Relaxed structures from a DFT study of Mg on Si's site in SiO2 (P3221)

They can include metastable forms, forms that only their symmetry keeps from distorting, and reference structures, such as a clean host or a free molecule. Many lattices were held, and may come from another functional. Learned potentials proposed many of the starting structures, and made any amorphous part.

A supercell with the defect (1 Mg, 96 O and 47 Si atoms, charge -1, net moment 1 μB), relaxed in HSE06:
144
Lattice="-12.2981 4.2602 0 -2.4596 -12.7805 0 7.3788 4.2602 10.8321" pbc="T T T"
Si -8.476 -6.295 0.041
O -4.617 -10.346 0.642
O -6.975 -6.029 0.579
O -2.191 -5.981 0.567
O -4.652 -1.784 0.637
O -12.034 2.471 0.641
O -7.102 2.492 0.616
O -11.606 -5.793 0.659
O -9.569 -1.779 0.657
O -12.029 -2.505 1.142
O -7.104 -2.507 1.141
O -2.197 -2.515 1.143
O -9.557 1.744 1.136
O -4.569 -6.768 1.172
O -4.636 1.782 1.155
O -2.13 -11.116 1.291
O -9.315 -6.812 1.314
Si -1.203 -6.511 1.728
Si -3.663 -10.838 1.833
Si -10.838 -6.486 1.822
Si -6.036 -6.528 1.79
Si -8.551 -2.264 1.807
Si -3.651 -2.289 1.797
Si -11.005 2.006 1.789
Si -6.099 2.025 1.784
O -11.481 -7.879 2.379
O -6.562 -7.908 2.435
O -1.709 -7.873 2.421
O -6.6 0.644 2.44
O -4.157 -3.659 2.47
O -9.037 -3.641 2.475
O 0.787 -3.623 2.467
O -1.764 0.589 2.481
O -1.122 -5.378 2.887
O -8.464 -1.126 2.949
O 1.371 -1.102 2.91
O -6.021 3.153 2.935
O -3.501 -9.702 2.959
O -6.014 -5.414 2.962
O -3.605 -1.177 2.966
O -10.756 -5.531 3.147
Si -9.975 4.307 3.521
Si -7.522 -8.509 3.587
Si -2.595 -8.519 3.589
Si -5.088 -4.281 3.634
Si -0.175 -4.28 3.582
Si -7.524 0.009 3.599
Si -2.685 -0.048 3.642
Si -9.907 -4.287 3.674
O -3.561 -7.413 4.242
O 1.377 1.172 4.19
O -8.425 -7.36 4.254
O -10.881 -3.163 4.293
O -6.014 -3.149 4.304
O -1.104 -3.149 4.256
O -8.453 1.147 4.255
O -3.611 1.094 4.287
O 0.742 -4.935 4.735
O -6.57 -0.628 4.729
O -4.134 3.611 4.734
O -9.078 3.67 4.703
O -1.656 -9.126 4.751
O -4.157 -4.926 4.784
O -8.913 -4.818 4.835
O -1.744 -0.671 4.79
Si -8.489 -6.254 5.426
Si -3.624 -6.306 5.416
Si 1.304 -6.278 5.419
Si -6.09 -1.994 5.435
Si -1.199 -2.046 5.43
Si -3.668 2.236 5.427
Si -8.555 2.309 5.372
Si 1.294 2.253 5.381
O -2.165 -6.049 6.048
O -7.107 2.626 6.001
O -7.035 -6.077 6.082
O -4.633 -1.76 6.082
O 0.246 -1.763 6.076
O -9.564 -1.715 6.081
O -2.217 2.449 6.089
O 2.731 2.47 6.067
O 2.726 -2.442 6.522
O 0.257 1.742 6.509
O -7.081 6.031 6.548
O -4.6 -6.857 6.573
O 0.293 -6.783 6.572
O -2.2 -2.576 6.575
O -7.116 -2.424 6.593
O -4.699 1.773 6.57
Si -6.048 -6.613 7.237
Si -1.156 -6.525 7.216
Si -3.649 -2.313 7.242
Si 1.293 -2.225 7.216
Si -6.169 2.035 7.178
Si -1.172 1.964 7.221
Si 3.767 1.999 7.206
Si -8.559 -2.183 7.266
O -6.805 0.672 7.711
O -4.199 -3.691 7.85
O -4.15 4.78 7.833
O -1.676 -7.897 7.877
O 3.23 -7.847 7.879
O 0.794 -3.608 7.873
O -1.654 0.584 7.894
O 3.272 0.628 7.891
O 3.84 3.136 8.345
O -5.967 -5.546 8.421
O -1.065 -5.391 8.357
O 3.74 -5.325 8.417
O -3.517 -1.192 8.395
O 1.365 -1.089 8.357
O -6.071 3.104 8.384
O -1.067 3.102 8.364
Si 2.312 -8.516 9.014
Si -5.163 -4.278 9.037
Si -0.131 -4.259 9.022
Si 4.637 -4.097 9.011
Si 2.285 0.045 9.031
Si -5.093 4.213 9.014
Si -0.167 4.263 9.022
Si -2.584 -0.061 9.059
O 3.625 -2.894 9.481
O -6.161 -3.186 9.574
O 1.328 1.211 9.603
O -1.116 5.4 9.648
O 1.343 -7.418 9.684
O -1.075 -3.155 9.706
O -3.515 1.099 9.669
O -6.006 5.376 9.657
O -4.162 -4.873 10.179
O 0.819 -4.9 10.161
O -1.626 -0.666 10.205
O -6.76 -0.172 10.236
O -4.151 3.59 10.162
O 5.682 3.612 10.173
O 0.754 3.671 10.21
O 3.148 -0.508 10.279
Mg -5.893 -1.723 10.728
Si 1.298 -6.282 10.822
Si 3.713 -1.942 10.781
Si -3.632 2.214 10.821
Si 6.199 2.232 10.816
Si 1.27 2.273 10.817
Si -1.187 6.531 10.805
